Relaxed structures: Fm-3m Al(100) on Fm-3m ThP(100)

17 cells of Al(100) on 8 of ThP(100), with [053] along [001]; the film is strained by +1.0% and +1.0% in the plane and −0.9% along its normal. The learned potential PET-MAD placed the film on the substrate, for up to three pairs of terminations. DFT then relaxed up to 6 Å on each side of the interface, with the rest of the substrate held and the rest of the film rigid, and the same atoms of each slab alone.

The interface (Al102P32Th32), relaxed in r2SCAN+rVV10:
166
Lattice="8.2794 8.2794 0 -8.2794 8.2794 0 0 0 35.84" pbc="T T F"
P -4.13 4.136 7.136
P 0.01 4.136 7.136
P -8.27 8.276 7.136
P -4.13 8.276 7.136
P 0.01 8.276 7.136
P 4.149 8.276 7.136
P -4.13 12.415 7.136
P 0.01 12.415 7.136
Th -2.062 2.066 7.341
Th -6.202 6.206 7.341
Th -2.062 6.206 7.341
Th 2.078 6.206 7.341
Th -6.202 10.346 7.341
Th -2.062 10.346 7.341
Th 2.078 10.346 7.341
Th -2.062 14.485 7.341
P -2.067 2.07 10.118
Th -4.137 4.141 10.129
Th 0.003 4.141 10.129
P -6.207 6.209 10.118
P -2.067 6.209 10.118
P 2.072 6.209 10.118
Th -8.277 8.28 10.129
Th -4.137 8.28 10.129
Th 0.003 8.28 10.129
Th 4.143 8.28 10.129
P -6.207 10.349 10.118
P -2.067 10.349 10.118
P 2.072 10.349 10.118
Th -4.137 12.42 10.129
Th 0.003 12.42 10.129
P -2.067 14.489 10.118
Th 2.07 2.071 12.996
Th -6.203 6.211 13.006
Th -2.069 6.211 13.003
Th 2.066 6.211 13.008
Th 6.21 6.21 13.002
Th 6.211 10.345 13.006
Th -2.069 10.356 13.008
Th 2.071 10.35 12.977
P -4.135 4.137 13.069
P -0.005 4.138 13.11
P 4.137 4.146 13.109
P -8.275 8.275 13.11
P -4.133 8.285 13.109
P -0.003 8.286 13.069
P 4.136 8.276 13.069
P 0.005 12.424 13.069
P 2.067 2.073 15.844
P 2.07 10.349 15.827
P -6.155 6.184 15.895
P -2.072 6.212 15.886
P 2.018 6.24 15.902
P 6.182 10.297 15.895
P -2.042 10.404 15.902
P -2.069 14.488 15.886
Th -4.107 4.148 15.975
Th 4.152 8.248 15.974
Th -0.034 8.272 15.974
Th -0.004 12.455 15.975
Th -0.038 4.067 16.096
Th 4.064 4.175 16.091
Th -8.206 8.247 16.098
Th -4.11 8.356 16.093
Al 2.046 10.366 18.27
Al -2.294 3.204 18.604
Al 3.155 6.434 18.584
Al -1.879 9.254 18.583
Al 0.924 14.298 18.603
Al 0.076 1.735 18.76
Al 1.702 4.059 18.766
Al -0.771 5.616 18.751
Al -3.407 6.844 18.771
Al 6.796 7.55 18.758
Al -5.881 8.385 18.758
Al -4.253 10.711 18.765
Al -2.711 13.193 18.765
Al 0.658 8.02 18.974
Al 4.393 8.979 18.97
Al -0.302 11.755 18.973
Al 3.434 12.715 18.968
Al 2.048 2.085 20.748
Al -0.374 3.605 20.761
Al 3.565 4.51 20.763
Al -2.801 5.005 20.782
Al 1.141 5.975 20.765
Al -5.327 6.479 20.767
Al 4.963 6.938 20.78
Al -1.382 7.449 20.78
Al -7.75 7.945 20.761
Al -3.808 8.849 20.764
Al 6.438 9.461 20.765
Al -2.345 11.273 20.767
Al -0.873 13.798 20.783
Al 2.551 8.431 20.857
Al 0.111 9.864 20.858
Al 3.983 10.872 20.856
Al 1.543 12.303 20.857
Al 0.104 1.605 22.775
Al -2.328 3.06 22.786
Al 1.564 4.03 22.775
Al -0.869 5.511 22.781
Al 3.019 6.463 22.785
Al -3.317 6.944 22.782
Al 6.903 7.452 22.781
Al 0.578 7.915 22.809
Al -5.75 8.424 22.775
Al 4.499 8.899 22.808
Al -1.856 9.395 22.785
Al 2.047 10.367 22.801
Al -4.29 10.85 22.776
Al -0.405 11.836 22.809
Al 3.515 12.819 22.809
Al -2.81 13.283 22.782
Al 1.074 14.271 22.786
Al 2.047 2.088 24.78
Al -0.388 3.549 24.78
Al 3.508 4.523 24.78
Al -2.824 5.01 24.78
Al 1.073 5.984 24.78
Al -5.259 6.471 24.78
Al 4.969 6.958 24.78
Al -1.362 7.445 24.78
Al -7.694 7.932 24.78
Al 2.534 8.419 24.78
Al -3.798 8.906 24.78
Al 6.43 9.393 24.78
Al 0.099 9.88 24.78
Al 3.995 10.854 24.78
Al -2.337 11.341 24.78
Al 1.56 12.315 24.78
Al -0.875 13.776 24.78
Al 0.099 1.601 26.778
Al -2.336 3.062 26.778
Al 1.56 4.036 26.778
Al -0.875 5.497 26.778
Al 3.022 6.471 26.778
Al -3.31 6.958 26.778
Al 6.918 7.445 26.778
Al 0.586 7.932 26.778
Al -5.745 8.419 26.778
Al 4.482 8.906 26.778
Al -1.849 9.393 26.778
Al 2.047 10.367 26.778
Al -4.284 10.854 26.778
Al -0.388 11.828 26.778
Al 3.508 12.802 26.778
Al -2.823 13.289 26.778
Al 1.073 14.263 26.778
Al 2.048 2.086 28.793
Al -0.387 3.547 28.793
Al 3.51 4.521 28.793
Al -2.822 5.008 28.793
Al 1.074 5.982 28.793
Al -5.257 6.469 28.793
Al 4.971 6.956 28.793
Al -1.361 7.443 28.793
Al -7.692 7.93 28.793
Al 2.535 8.417 28.793
Al -3.796 8.904 28.793
Al 6.432 9.391 28.793
Al 0.1 9.878 28.793
Al 3.996 10.852 28.793
Al -2.335 11.34 28.793
Al 1.561 12.314 28.793
Al -0.874 13.775 28.793

The strained slab of Fm-3m Al(100) alone (Al102), relaxed in r2SCAN+rVV10:
102
Lattice="8.2794 8.2794 0 -8.2794 8.2794 0 0 0 23.04" pbc="T T F"
Al 0.1 1.603 6.454
Al -2.335 3.064 6.454
Al 1.561 4.038 6.454
Al -0.874 5.499 6.454
Al 3.022 6.473 6.454
Al -3.309 6.96 6.454
Al 6.918 7.447 6.454
Al 0.587 7.934 6.454
Al -5.744 8.421 6.454
Al 4.483 8.908 6.454
Al -1.848 9.395 6.454
Al 2.048 10.369 6.454
Al -4.283 10.856 6.454
Al -0.387 11.83 6.454
Al 3.509 12.804 6.454
Al -2.822 13.291 6.454
Al 1.074 14.266 6.454
Al 2.047 2.09 8.496
Al -0.388 3.551 8.496
Al 3.509 4.525 8.496
Al -2.823 5.012 8.496
Al 1.073 5.986 8.496
Al -5.258 6.473 8.496
Al 4.97 6.96 8.496
Al -1.362 7.447 8.496
Al -7.693 7.934 8.496
Al 2.535 8.421 8.496
Al -3.797 8.908 8.496
Al 6.431 9.395 8.496
Al 0.099 9.882 8.496
Al 3.996 10.856 8.496
Al -2.336 11.343 8.496
Al 1.56 12.317 8.496
Al -0.875 13.778 8.496
Al 0.099 1.603 10.527
Al -2.336 3.064 10.527
Al 1.56 4.038 10.527
Al -0.875 5.499 10.527
Al 3.021 6.473 10.527
Al -3.31 6.96 10.527
Al 6.917 7.447 10.527
Al 0.586 7.934 10.527
Al -5.745 8.421 10.527
Al 4.482 8.908 10.527
Al -1.849 9.395 10.527
Al 2.047 10.369 10.527
Al -4.284 10.857 10.527
Al -0.388 11.831 10.527
Al 3.508 12.805 10.527
Al -2.823 13.292 10.527
Al 1.073 14.266 10.527
Al 2.046 2.09 12.522
Al -0.389 3.551 12.522
Al 3.507 4.525 12.522
Al -2.824 5.012 12.522
Al 1.072 5.986 12.522
Al -5.259 6.473 12.522
Al 4.969 6.96 12.522
Al -1.363 7.447 12.522
Al -7.694 7.934 12.522
Al 2.533 8.421 12.522
Al -3.798 8.908 12.522
Al 6.43 9.395 12.522
Al 0.098 9.882 12.522
Al 3.995 10.856 12.522
Al -2.337 11.343 12.522
Al 1.559 12.317 12.522
Al -0.876 13.778 12.522
Al 0.099 1.603 14.52
Al -2.336 3.064 14.52
Al 1.56 4.038 14.52
Al -0.875 5.499 14.52
Al 3.021 6.473 14.52
Al -3.31 6.96 14.52
Al 6.917 7.447 14.52
Al 0.586 7.934 14.52
Al -5.745 8.421 14.52
Al 4.482 8.908 14.52
Al -1.849 9.395 14.52
Al 2.047 10.369 14.52
Al -4.284 10.856 14.52
Al -0.388 11.83 14.52
Al 3.508 12.805 14.52
Al -2.823 13.292 14.52
Al 1.073 14.266 14.52
Al 2.048 2.088 16.535
Al -0.387 3.549 16.535
Al 3.509 4.523 16.535
Al -2.822 5.01 16.535
Al 1.074 5.984 16.535
Al -5.257 6.471 16.535
Al 4.97 6.958 16.535
Al -1.361 7.446 16.535
Al -7.692 7.933 16.535
Al 2.535 8.42 16.535
Al -3.796 8.907 16.535
Al 6.431 9.394 16.535
Al 0.1 9.881 16.535
Al 3.996 10.855 16.535
Al -2.335 11.342 16.535
Al 1.561 12.316 16.535
Al -0.874 13.777 16.535
